Relaxed structures from a DFT study of a regular Ga-O bond near the interface of amorphous Al2O3 on amorphous In3GaZn2O8

They can include metastable forms and reference structures, such as a clean host or a free molecule. Learned potentials proposed many of the starting structures, and made any amorphous part.

A reaction's end (Al52FGa10HIn30O158Zn20), relaxed in HSE06:
272
Lattice="11 0 0 0 11 0 0 0 26.1985" pbc="T T T"
O 7.541 9.464 0.243
O 0.337 10.057 0.203
In 8.247 3.522 0.399
O 5.533 7.18 0.612
In 2.587 3.747 0.659
Zn 6.938 0.226 0.803
Zn 3.61 0.334 0.776
O 9.248 5.167 1.024
Ga 5.745 5.298 1.046
O 6 3.193 1.137
In 3.467 7.462 1.096
O 1.315 7.707 1.136
In 9.385 9.087 1.078
O 3.874 5.219 1.415
In 0.107 6.004 1.421
Zn 0.063 2.409 1.614
O 9.191 2.255 1.708
O 3.276 9.666 1.747
O 3.307 2.031 1.919
Zn 1.339 9.711 1.949
O 1.056 3.968 2.272
O 5.864 0.128 2.425
O 9.47 7.485 2.4
O 0.873 0.788 2.568
O 8.863 10.498 2.57
Zn 8.474 5.725 2.725
In 5.367 2.127 2.772
O 6.535 5.667 2.751
O 3.914 7.259 3.151
Zn 4.132 5.171 3.42
Ga 10.333 0.08 3.496
Ga 2.354 1.532 3.476
Zn 8.882 2.705 3.54
O 0.578 6.493 3.608
O 0.256 9.434 3.631
In 4.26 9.432 3.586
O 7.169 1.957 3.95
O 9.449 4.489 4.021
Ga 10.21 7.727 4.108
O 4.745 3.505 4.174
O 6.139 8.924 4.188
In 7.258 10.695 4.15
O 3.522 0.334 4.289
In 0.657 4.426 4.311
Zn 2.32 7.092 4.3
O 10.047 1.471 4.606
In 6.434 6.899 4.585
O 2.675 5.259 4.834
O 1.779 2.574 4.883
O 8.546 7.134 4.99
O 2.94 8.691 5.232
Zn 1.185 9.485 5.386
In 6.312 2.885 5.613
O 8.821 10.166 5.581
O 6.861 4.998 5.684
O 10.838 8.096 5.888
Zn 4.325 0.509 6.044
O 6.341 0.485 5.981
In 8.967 4.976 6.053
In 3.118 3.885 6.229
O 0.117 4.857 6.283
O 5.163 6.937 6.265
In 9.164 1.04 6.474
Zn 1.165 1.589 6.521
O 4.519 2.395 6.604
O 8.119 2.943 6.735
In 8.88 8.402 6.823
O 1.149 10.655 6.871
Zn 0.374 6.574 7.065
In 3.89 8.253 7.124
Zn 5.858 5.472 7.316
O 10.596 2.054 7.473
O 9.348 6.415 7.63
O 4.313 10.286 7.6
O 2.132 2.814 7.752
O 1.784 7.756 7.862
O 7.175 8.725 7.954
In 6.445 10.747 7.985
O 4.169 4.712 8.085
Ga 0.931 9.46 8.221
O 8.369 0.537 8.375
In 4.013 2.531 8.698
In 7.801 2.776 8.829
O 10.184 9.138 8.796
O 5.969 1.718 8.897
O 6.824 4.821 8.92
In 0.372 3.007 9.096
Zn 8.636 5.599 9.242
O 4.371 8.02 9.219
O 9.449 3.853 9.697
Zn 2.261 7.508 9.817
O 1.84 9.636 9.824
In 6.552 8.136 9.855
In 3.972 10.095 9.859
O 3.292 1.057 9.987
In 4.804 5.212 10.056
O 6.083 10.163 10.146
In 9.276 0.077 10.167
O 10.887 1.296 10.3
Ga 10.138 8.055 10.349
O 1.793 3.771 10.387
O 8.489 7.194 10.408
Zn 1.529 0.423 10.643
O 0.512 6.912 10.63
O 4.595 3.259 10.705
O 8.003 1.696 10.834
Zn 5.986 1.66 10.876
O 3.193 6.325 11.06
O 5.984 6.526 11.144
O 9.827 9.517 11.522
Ga 2.952 2.796 11.552
In 9.22 2.987 11.856
In 1.407 5.332 11.851
O 3.704 9.559 12.025
Zn 7.836 6.403 12.154
O 2.043 1.341 12.281
In 4.45 7.507 12.298
O 10.832 4.02 12.434
O 5.532 1.227 12.648
O 7.94 4.536 12.628
O 2.896 4.116 12.838
O 6.187 8.565 12.75
Zn 5.49 10.352 12.826
O 9.994 1.445 13.298
Ga 9.908 8.964 13.308
O 8.665 7.589 13.504
Ga 0.818 1.442 13.601
O 0.61 8.372 13.72
In 2.439 9.501 13.679
O 0.895 5.669 14.017
O 3.386 7.565 14.019
Ga 5.977 2.039 14.189
Al 10.956 4.223 14.161
O 5.691 3.865 14.274
Al 7.543 4.222 14.318
F 3.596 0.733 14.42
Zn 3.853 4.449 14.372
O 7.736 2.434 14.557
In 7.111 8.526 14.604
O 1.138 10.906 14.572
O 0.93 2.88 14.745
O 6.362 10.485 14.722
O 9.378 9.923 14.828
Al 0.742 7.095 14.944
O 9.447 4.513 15.043
H 4.119 0.975 15.21
In 9.175 1.07 15.22
O 7.274 5.7 15.381
O 2.96 9.363 15.76
O 4.036 5.761 15.9
O 10.194 7.268 15.858
Al 3.601 7.633 15.86
O 5.239 1.558 15.964
Al 8.967 5.98 15.965
O 5.599 7.682 15.957
O 1.9 6.864 16.225
Al 1.724 10.528 16.25
O 3.011 3.516 16.297
Al 9.736 8.964 16.313
Al 6.202 0.055 16.352
Al 5.752 5.862 16.399
Al 1.215 2.639 16.509
O 8.053 8.47 16.634
O 10.383 2.072 16.697
Al 2.366 5.186 16.7
O 7.866 0.411 16.828
O 2.035 1.129 16.881
Al 4.538 2.901 16.997
O 0.646 4.314 17.046
O 0.232 9.734 16.974
O 5.733 4.192 17.24
Al 9.777 3.592 17.402
O 5.479 9.849 17.409
O 8.893 5.177 17.545
Al 6.511 8.268 17.502
O 8.038 2.909 17.846
O 3.831 7.758 17.869
O 6.608 6.412 17.975
Al 7.265 4.484 18.122
Al 4.057 9.412 18.348
O 2.567 10.273 18.26
Al 7.92 1.259 18.373
O 4.191 2.042 18.469
O 2.537 5.308 18.454
Al 2.527 1.135 18.725
Al 0.818 9.638 18.701
O 1.422 2.582 18.814
Al 2.684 6.971 18.952
Al 1.092 4.384 19.087
O 6.456 0.636 19.16
O 10.2 3.515 19.193
O 1.308 8.013 19.17
O 6.793 8.555 19.253
O 10.141 9.116 19.311
O 9.32 0.921 19.396
O 0.03 5.774 19.459
O 0.76 0.227 19.586
Al 10.881 1.875 19.559
Al 7.194 6.829 19.704
O 7.484 4.775 19.878
Al 10.646 7.46 19.921
Al 5.061 1.573 19.981
Al 9.422 5.065 19.957
O 8.908 6.831 20.034
O 4.506 9.392 20.14
Al 6.353 10.02 20.287
Al 9.47 10.387 20.281
O 3.334 0.914 20.415
O 3.411 6.804 20.549
O 1.823 4.337 20.909
O 5.91 6.422 20.882
O 5.896 2.868 20.976
O 7.948 10.237 21.061
O 0.43 1.93 21.294
Al 6.116 4.668 21.331
Al 4.801 7.801 21.292
O 5.553 0.401 21.383
Al 0.93 0.215 21.489
Al 3.769 10.511 21.481
O 9.818 4.659 21.635
Al 2.923 5.525 21.649
O 0.125 7.452 21.635
O 2.053 9.848 21.558
O 10.383 10.441 21.763
O 6.137 8.826 21.96
Al 1.358 3.126 22.099
O 4.339 4.601 22.219
Al 6.492 1.709 22.309
Al 1.673 8.177 22.395
Al 0.085 5.777 22.526
O 3.597 8.287 22.583
Al 7.524 9.604 22.648
O 8.149 2.317 22.699
O 7.158 4.875 22.839
O 1.86 6.326 22.806
O 2.741 2.44 23.023
Al 8.803 4.129 22.988
O 0.614 4.072 23.34
O 3.96 10.938 23.289
O 1.002 0.438 23.444
Al 10.408 10.002 23.445
Al 4.125 3.419 23.523
O 8.935 8.913 23.467
O 7.001 0.103 23.557
O 5.564 2.401 23.691
O 9.774 5.901 23.759
Al 2.634 0.879 23.887
O 0.709 8.82 23.863
O 4.967 6.448 24.093
Al 6.513 5.774 24.241
Al 4.103 7.915 24.212
Al 8.537 1.53 24.262
Al 5.389 10.813 24.337
Al 9.202 7.393 24.412
O 9.81 0.329 24.569
O 9.329 3.369 24.606
O 7.51 7.129 24.837
O 5.346 9.11 24.807
Al 0.064 3.829 24.972
O 3.996 3.39 25.306
O 2.78 8.051 25.348
Al 0.52 0.592 25.355
O 2.337 0.61 25.559
O 7.446 1.795 25.646
Al 5.671 2.578 25.592
O 6.58 4.636 25.592
Al 0.98 8.407 25.623
O 5.175 0.761 25.825
O 10.219 7.783 25.787
Al 6.503 8.221 25.816
O 0.437 2.309 25.854
O 1.013 4.921 25.981

A reaction's end (Al52FGa10HIn30O158Zn20), relaxed in HSE06:
272
Lattice="11 0 0 0 11 0 0 0 26.1985" pbc="T T T"
O 7.546 9.466 0.245
O 0.337 10.053 0.207
In 8.237 3.528 0.41
O 5.53 7.178 0.607
In 2.59 3.737 0.669
Zn 6.954 0.232 0.8
Zn 3.615 0.328 0.786
O 9.262 5.161 1.019
Ga 5.744 5.299 1.047
O 6.004 3.193 1.138
In 3.467 7.456 1.094
O 1.319 7.707 1.138
In 9.394 9.087 1.068
O 3.876 5.212 1.418
In 0.115 6.003 1.422
Zn 0.063 2.402 1.617
O 9.193 2.25 1.698
O 3.284 9.655 1.745
O 3.314 2.025 1.926
Zn 1.349 9.711 1.947
O 1.07 3.948 2.279
O 5.868 0.128 2.417
O 9.484 7.484 2.385
O 8.87 10.502 2.549
O 0.878 0.779 2.561
O 6.555 5.66 2.736
Zn 8.492 5.723 2.721
In 5.372 2.126 2.771
O 3.922 7.244 3.146
Zn 4.124 5.159 3.424
Ga 10.335 0.073 3.489
Ga 2.352 1.526 3.478
Zn 8.889 2.711 3.528
O 0.584 6.476 3.599
O 0.261 9.429 3.623
In 4.266 9.417 3.584
O 7.18 1.965 3.932
O 9.468 4.487 4.012
Ga 10.228 7.721 4.09
In 7.264 10.687 4.11
O 4.751 3.501 4.176
O 6.151 8.908 4.166
O 3.503 0.31 4.282
In 0.67 4.404 4.317
Zn 2.323 7.074 4.287
O 10.068 1.481 4.584
In 6.442 6.882 4.558
O 2.673 5.245 4.842
O 1.792 2.559 4.899
O 8.561 7.122 4.961
O 2.934 8.672 5.214
Zn 1.193 9.488 5.375
O 8.838 10.165 5.533
In 6.32 2.871 5.606
O 6.884 4.985 5.665
O 6.324 0.471 5.908
O 10.854 8.088 5.874
Zn 4.306 0.503 6.03
In 8.98 4.968 6.043
In 3.136 3.885 6.25
O 5.153 6.89 6.214
O 0.125 4.839 6.287
In 9.195 1.043 6.441
Zn 1.197 1.583 6.551
O 4.528 2.378 6.603
O 8.138 2.933 6.715
In 8.894 8.39 6.766
O 1.167 10.644 6.871
Zn 0.382 6.562 7.054
In 3.896 8.207 7.082
Zn 5.882 5.462 7.297
O 10.611 2.04 7.485
O 4.344 10.227 7.538
O 9.368 6.422 7.614
O 2.161 2.809 7.777
O 1.792 7.739 7.854
O 7.179 8.665 7.875
In 6.476 10.688 7.862
O 4.194 4.71 8.059
Ga 0.963 9.451 8.222
O 8.389 0.459 8.292
In 4.062 2.504 8.719
O 6.03 1.689 8.805
In 7.83 2.796 8.807
O 10.209 9.164 8.815
O 6.855 4.825 8.895
In 0.402 3.03 9.089
Zn 8.664 5.606 9.231
O 4.422 7.968 9.166
O 9.477 3.87 9.686
Zn 2.232 7.495 9.809
In 6.572 8.08 9.78
O 1.86 9.591 9.834
In 3.997 10.007 9.808
O 3.365 0.945 9.884
In 9.422 0.052 10.028
In 4.773 5.216 10.04
O 6.123 10.13 10.047
O 10.997 1.285 10.26
O 1.766 3.864 10.387
O 8.489 7.203 10.398
Ga 10.129 8.074 10.369
Zn 1.644 0.446 10.632
Zn 6.205 1.151 10.645
O 0.485 6.92 10.635
O 8.148 1.646 10.721
O 4.53 3.279 10.683
O 3.18 6.362 11.049
O 5.986 6.515 11.115
O 9.842 9.536 11.524
Ga 2.927 2.941 11.585
In 9.237 2.979 11.829
In 1.358 5.393 11.872
O 3.737 9.545 12.032
Zn 7.821 6.427 12.158
O 2.078 1.435 12.252
In 4.461 7.459 12.318
O 5.793 1.062 12.426
O 10.858 3.978 12.441
O 8.002 4.552 12.622
O 6.192 8.498 12.79
O 2.869 4.251 12.864
Zn 5.469 10.286 12.916
O 10.02 1.486 13.346
Ga 9.885 9.005 13.31
O 8.671 7.61 13.516
Ga 0.862 1.504 13.597
In 2.451 9.466 13.675
Ga 5.868 2.226 13.762
O 0.59 8.44 13.779
O 0.776 5.727 14.001
O 3.376 7.555 14.031
O 5.698 4.018 14.092
F 4.065 1.819 14.211
Al 10.926 4.228 14.163
Al 7.54 4.245 14.305
Zn 3.815 4.375 14.447
O 7.581 2.43 14.508
O 1.36 0.009 14.562
In 7.101 8.51 14.644
O 0.956 2.933 14.765
O 9.374 9.971 14.835
O 6.239 10.435 14.777
Al 0.702 7.127 14.967
O 9.414 4.489 15.059
In 9.086 1.13 15.208
O 7.267 5.707 15.406
H 4.498 1.419 15.534
O 3.026 9.395 15.76
O 4.022 5.769 15.936
O 10.163 7.287 15.889
Al 3.603 7.638 15.875
Al 8.961 5.973 15.983
O 5.593 7.681 15.994
O 1.882 6.883 16.222
O 5.13 1.508 16.306
Al 9.732 9.002 16.318
Al 1.793 10.559 16.276
Al 6.163 0.037 16.394
O 2.996 3.546 16.366
Al 5.739 5.877 16.424
Al 1.197 2.657 16.527
O 10.357 2.092 16.68
Al 2.344 5.217 16.732
O 8.046 8.517 16.655
O 7.828 0.433 16.834
O 2.035 1.164 16.934
O 0.261 9.753 16.952
O 0.625 4.329 17.076
Al 4.473 2.962 17.177
O 5.716 4.213 17.273
Al 9.759 3.594 17.422
Al 6.518 8.273 17.538
O 5.488 9.824 17.471
O 8.886 5.183 17.564
O 8.016 2.918 17.853
O 3.805 7.757 17.89
O 6.613 6.421 18
Al 7.26 4.498 18.141
O 2.568 10.284 18.265
Al 7.881 1.27 18.388
Al 4.048 9.406 18.375
O 2.518 5.323 18.483
O 4.1 2.172 18.66
Al 0.809 9.646 18.693
Al 2.483 1.149 18.796
O 1.379 2.597 18.856
Al 2.671 6.981 18.988
Al 1.074 4.394 19.11
O 6.412 0.658 19.183
O 10.162 3.52 19.214
O 1.293 8.024 19.182
O 6.799 8.555 19.291
O 10.13 9.126 19.302
O 9.296 0.922 19.398
O 0.015 5.781 19.473
O 0.754 0.239 19.585
Al 10.846 1.887 19.588
Al 7.189 6.832 19.734
O 7.476 4.775 19.899
Al 10.635 7.468 19.932
Al 9.41 5.07 19.979
Al 5.023 1.574 20.066
O 8.9 6.836 20.062
O 4.497 9.378 20.164
Al 6.337 10.026 20.307
Al 9.453 10.389 20.285
O 3.286 0.871 20.489
O 3.403 6.807 20.58
O 1.806 4.346 20.934
O 5.901 6.413 20.902
O 5.9 2.859 21.027
O 7.936 10.253 21.074
O 0.411 1.928 21.316
Al 4.806 7.793 21.313
O 5.539 0.39 21.418
Al 6.114 4.66 21.354
Al 0.935 0.214 21.489
Al 3.742 10.452 21.529
O 9.818 4.655 21.65
O 0.117 7.444 21.645
O 2.018 9.817 21.562
Al 2.918 5.523 21.674
O 10.378 10.447 21.761
O 6.141 8.818 21.979
Al 1.347 3.124 22.116
O 4.332 4.595 22.236
Al 6.504 1.691 22.343
Al 1.657 8.173 22.405
Al 0.083 5.774 22.537
O 3.6 8.325 22.588
O 8.156 2.32 22.719
Al 7.522 9.608 22.66
O 1.86 6.336 22.827
O 7.158 4.877 22.854
O 2.732 2.442 23.04
Al 8.804 4.138 23.006
O 3.945 10.927 23.318
O 1.002 0.43 23.45
O 0.613 4.077 23.357
Al 10.412 10.011 23.446
Al 4.124 3.411 23.536
O 8.939 8.92 23.473
O 6.995 0.103 23.568
O 5.561 2.391 23.711
O 9.767 5.899 23.766
Al 2.628 0.883 23.902
O 0.702 8.819 23.87
O 4.967 6.465 24.072
Al 6.509 5.785 24.247
Al 4.104 7.931 24.216
Al 8.559 1.552 24.283
Al 9.202 7.396 24.412
Al 5.385 10.817 24.35
O 9.814 0.332 24.58
O 9.332 3.371 24.622
O 7.51 7.137 24.84
O 5.345 9.116 24.822
Al 0.066 3.834 24.989
O 3.996 3.388 25.317
O 2.779 8.052 25.347
Al 0.519 0.59 25.367
O 2.334 0.612 25.574
Al 5.668 2.573 25.601
O 6.577 4.646 25.595
Al 0.981 8.404 25.624
O 7.448 1.796 25.653
O 5.176 0.762 25.839
O 10.224 7.776 25.786
Al 6.504 8.225 25.823
O 0.441 2.31 25.858
O 1.023 4.921 25.992
